Relaxed structures: P21/m ZrS3(001) on F-43m YNiSb(110)

3 cells of ZrS3(001) on 2 of YNiSb(110), with [1-10] along [001]; the film is strained by +0.2% and +0.2% in the plane and +0.1% along its normal. The learned potential PET-MAD placed the film on the substrate, for up to three pairs of terminations. DFT then relaxed up to 6 Å on each side of the interface, with the rest of the substrate held and the rest of the film rigid, and the same atoms of each slab alone.

The interface (20 Ni, 54 S, 20 Sb, 20 Y and 18 Zr atoms), relaxed in r2SCAN+rVV10:
132
Lattice="0 6.312 0 -8.9265 0 0 0 0 60.48" pbc="T T F"
Sb -6.695 0.065 7.116
Sb -2.231 0.065 7.116
Y -6.698 3.201 7.177
Y -2.234 3.201 7.177
Ni -4.467 1.512 7.368
Ni -0.003 1.512 7.368
Sb -4.465 3.168 9.402
Sb -0.002 3.168 9.402
Ni -6.695 4.711 9.419
Ni -2.232 4.711 9.419
Y -4.463 6.306 9.425
Y 0 6.306 9.425
Sb -6.695 0 11.652
Sb -2.232 0 11.652
Ni -4.463 1.578 11.652
Ni 0 1.578 11.652
Y -6.695 3.156 11.652
Y -2.232 3.156 11.652
Y -4.463 0 13.883
Y 0 0 13.883
Sb -4.463 3.156 13.883
Sb 0 3.156 13.883
Ni -6.695 4.734 13.883
Ni -2.232 4.734 13.883
Sb -6.695 0 16.115
Sb -2.232 0 16.115
Ni -4.463 1.578 16.115
Ni 0 1.578 16.115
Y -6.695 3.156 16.115
Y -2.232 3.156 16.115
Y -4.463 0 18.347
Y 0 0 18.347
Sb -4.463 3.156 18.347
Sb 0 3.156 18.347
Ni -6.695 4.734 18.347
Ni -2.232 4.734 18.347
Sb -6.695 0 20.578
Sb -2.232 0 20.578
Ni -4.463 1.578 20.578
Ni 0 1.578 20.578
Y -6.695 3.156 20.578
Y -2.232 3.156 20.578
Y -0.001 0.007 22.834
Sb -4.459 3.156 22.774
Sb -0.004 3.162 22.786
Ni -6.694 4.749 22.788
Ni -2.226 4.742 22.796
Y -4.453 6.309 22.827
Y -6.685 3.11 24.951
Y -2.25 3.132 24.989
Sb -2.216 0.002 25.117
Ni -4.454 1.536 25.07
Ni -8.923 1.581 25.088
Sb -6.681 6.305 25.087
Sb -0.01 3.392 27.029
Sb -4.478 3.297 27.068
Ni -6.69 4.709 27.139
Ni -2.215 4.738 27.193
Y -4.458 0.055 27.453
Y -8.873 0.156 27.467
S -6.96 5.31 29.265
S -2.626 5.23 29.402
S -1.437 0.766 29.61
S -5.81 0.861 29.65
S -8.753 2.811 29.621
S -4.242 2.951 29.747
Zr -2.033 2.963 31.039
Zr -8.037 0.841 31.119
Zr -4.914 5.063 31.075
S -3.498 0.844 32.027
S -6.495 2.972 32.021
S -0.515 5.039 31.987
S -6.477 6.103 32.931
S -0.555 1.896 32.96
S -3.483 4.022 32.962
Zr -4.991 1.9 33.873
Zr -7.967 4.004 33.873
Zr -2.016 6.108 33.873
S -2.9 1.699 35.43
S -5.876 3.803 35.43
S -8.851 5.907 35.43
S -4.098 0.017 35.452
S -7.073 2.121 35.452
S -1.122 4.225 35.452
S -1.805 0.095 38.505
S -0.612 1.78 38.481
S -4.78 2.199 38.505
S -3.587 3.884 38.481
S -7.756 4.303 38.505
S -6.563 5.988 38.481
Zr -2.688 1.999 40.062
Zr -5.664 4.103 40.062
Zr -8.639 6.207 40.062
S -7.153 1.998 40.959
S -1.202 4.102 40.959
S -4.178 6.206 40.959
S -1.201 0.947 41.927
S -4.177 3.051 41.927
S -7.152 5.155 41.927
Zr -5.666 0.946 42.828
Zr -8.641 3.05 42.828
Zr -2.69 5.154 42.828
S -3.574 0.745 44.385
S -7.748 1.168 44.406
S -6.55 2.849 44.385
S -1.797 3.272 44.406
S -0.599 4.953 44.385
S -4.772 5.376 44.406
S -1.286 0.826 47.436
S -4.262 2.93 47.436
S -7.237 5.034 47.436
S -5.455 1.246 47.459
S -8.43 3.35 47.459
S -2.479 5.454 47.459
Zr -3.363 1.045 49.016
Zr -6.338 3.149 49.016
Zr -0.387 5.253 49.016
S -7.826 1.045 49.925
S -1.875 3.149 49.925
S -4.851 5.253 49.925
S -4.852 2.095 50.875
S -7.827 4.199 50.875
S -1.876 6.303 50.875
Zr -0.39 2.095 51.787
Zr -3.366 4.199 51.787
Zr -6.341 6.303 51.787
S -7.232 1.892 53.35
S -1.281 3.996 53.35
S -4.256 6.1 53.35
S -8.422 0.205 53.364
S -2.471 2.309 53.364
S -5.447 4.413 53.364

The strained slab of P21/m ZrS3(001) alone (54 S and 18 Zr atoms), relaxed in r2SCAN+rVV10:
72
Lattice="0 6.312 0 -8.9265 0 0 0 0 38.4" pbc="T T F"
S -5.866 0.627 7.302
S -1.11 1.039 7.296
S -8.842 2.731 7.302
S -4.085 3.143 7.296
S -2.891 4.835 7.302
S -7.061 5.247 7.296
Zr -7.953 0.831 8.865
Zr -2.002 2.935 8.865
Zr -4.977 5.039 8.865
S -3.49 0.83 9.764
S -6.465 2.934 9.764
S -0.514 5.038 9.764
S -0.514 1.883 10.732
S -3.489 3.987 10.732
S -6.465 6.091 10.732
Zr -4.977 1.881 11.629
Zr -7.952 3.985 11.629
Zr -2.001 6.089 11.629
S -2.886 1.681 13.186
S -7.059 2.103 13.208
S -5.861 3.785 13.186
S -1.108 4.207 13.208
S -8.837 5.889 13.186
S -4.083 6.311 13.208
S -0.597 1.761 16.237
S -3.573 3.865 16.237
S -6.548 5.969 16.237
S -1.79 0.077 16.261
S -4.766 2.181 16.261
S -7.741 4.285 16.261
Zr -2.674 1.98 17.817
Zr -5.649 4.084 17.817
Zr -8.625 6.188 17.817
S -7.139 1.979 18.715
S -1.188 4.083 18.715
S -4.163 6.187 18.715
S -1.187 0.929 19.683
S -4.162 3.033 19.683
S -7.138 5.137 19.683
Zr -5.651 0.928 20.584
Zr -8.627 3.032 20.584
Zr -2.675 5.136 20.584
S -3.56 0.727 22.14
S -6.536 2.831 22.14
S -0.585 4.935 22.14
S -7.733 1.149 22.162
S -1.782 3.253 22.162
S -4.758 5.357 22.162
S -1.272 0.808 25.192
S -5.44 1.227 25.215
S -4.247 2.912 25.192
S -8.416 3.331 25.215
S -7.223 5.016 25.192
S -2.465 5.435 25.215
Zr -3.348 1.027 26.772
Zr -6.324 3.131 26.772
Zr -0.373 5.235 26.772
S -7.812 1.027 27.681
S -1.861 3.131 27.681
S -4.836 5.235 27.681
S -4.837 2.077 28.631
S -7.813 4.181 28.631
S -1.862 6.285 28.631
Zr -0.376 2.077 29.543
Zr -3.351 4.181 29.543
Zr -6.327 6.285 29.543
S -8.408 0.186 31.12
S -7.217 1.873 31.105
S -2.457 2.291 31.12
S -1.266 3.977 31.105
S -5.432 4.394 31.12
S -4.242 6.081 31.105
